Relaxed crystal structures

NaOsO3 (Pm-3m), relaxed in r2SCAN:
{"group": "Pm-3m", "cell": {"a": 3.842}, "sites": [["Na", "1a", 0, 0, 0], ["Os", "1b", 0.5, 0.5, 0.5], ["O", "3c", 0, 0.5, 0.5]]}

LaCuO3 (Pm-3m), relaxed in HSE06:
{"group": "Pm-3m", "cell": {"a": 3.832}, "sites": [["La", "1a", 0, 0, 0], ["Cu", "1b", 0.5, 0.5, 0.5], ["O", "3c", 0, 0.5, 0.5]]}

PbReO3 (Pm-3m), relaxed in r2SCAN:
{"group": "Pm-3m", "cell": {"a": 4}, "sites": [["Pb", "1a", 0, 0, 0], ["Re", "1b", 0.5, 0.5, 0.5], ["O", "3c", 0, 0.5, 0.5]]}

AcAgO3 (Pm-3m), relaxed in r2SCAN:
{"group": "Pm-3m", "cell": {"a": 4.112}, "sites": [["Ac", "1a", 0, 0, 0], ["Ag", "1b", 0.5, 0.5, 0.5], ["O", "3c", 0, 0.5, 0.5]]}
